Relaxed surfaces of Ru3Al2 (I4/mmm)

Miller indices refer to the conventional cell with roughly a = 3.0 Å, c = 15.4 Å. A slab's termination, or an adsorbate's site, needn't be the most stable one. Unless it was free, the lattice is the bulk crystal's, which may come from another functional.

A (001) slab (4 Al and 6 Ru atoms, net moment 0.6 μB), relaxed in r2SCAN with the first 5 atoms held:
10
Lattice="2.945 0 0 0 2.945 0 0 0 28.2032" pbc="T T F"
Al 0 0 6.048
Ru 1.472 1.472 7.314
Al 0 0 8.829
Ru 1.472 1.472 10.433
Ru 0 0 12.056
Al 1.472 1.472 13.652
Ru 0 0 15.096
Al 1.472 1.472 16.535
Ru 0 0 18.179
Ru 1.472 1.472 19.685

A (001) slab with F added as an adsorbate (20 Al, 1 F and 30 Ru atoms, net moment 2.8 μB), relaxed in r2SCAN with the first 25 atoms held:
51
Lattice="2.945 5.89 0 -5.89 2.945 0 0 0 28.2032" pbc="T T F"
Ru -1.472 1.472 6.03
Ru -4.417 4.417 6.03
Ru -1.472 4.417 6.03
Ru 1.472 4.417 6.03
Ru -1.472 7.362 6.03
Ru 0 0 7.534
Ru -2.945 2.945 7.534
Ru 0 2.945 7.534
Ru -2.945 5.89 7.534
Ru 0 5.89 7.534
Al -1.472 1.472 9.176
Al -4.417 4.417 9.176
Al -1.472 4.417 9.176
Al 1.472 4.417 9.176
Al -1.472 7.362 9.176
Ru 0 0 10.615
Ru -2.945 2.945 10.615
Ru 0 2.945 10.615
Ru -2.945 5.89 10.615
Ru 0 5.89 10.615
Al -1.472 1.472 12.056
Al -4.417 4.417 12.056
Al -1.472 4.417 12.056
Al 1.472 4.417 12.056
Al -1.472 7.362 12.056
Ru 0 0 13.652
Ru -2.944 2.944 13.654
Ru 0.001 2.946 13.654
Ru -2.946 5.889 13.654
Ru -0.001 5.891 13.654
Ru -1.468 1.47 15.27
Ru -4.42 4.413 15.27
Ru -1.472 4.417 15.277
Ru 1.475 4.422 15.27
Ru -1.477 7.365 15.27
Al 0 0 16.913
Al -2.945 2.934 16.894
Al 0.011 2.945 16.894
Al -2.956 5.89 16.894
Al 0 5.901 16.894
Ru -1.457 1.466 18.399
Ru -4.424 4.402 18.399
Ru -1.472 4.417 18.371
Ru 1.479 4.433 18.399
Ru -1.488 7.369 18.399
Al -2.934 2.932 19.661
Al 0.013 2.956 19.661
Al -2.958 5.879 19.661
Al -0.011 5.903 19.661
Al 0 0 19.904
F 0 0 21.594
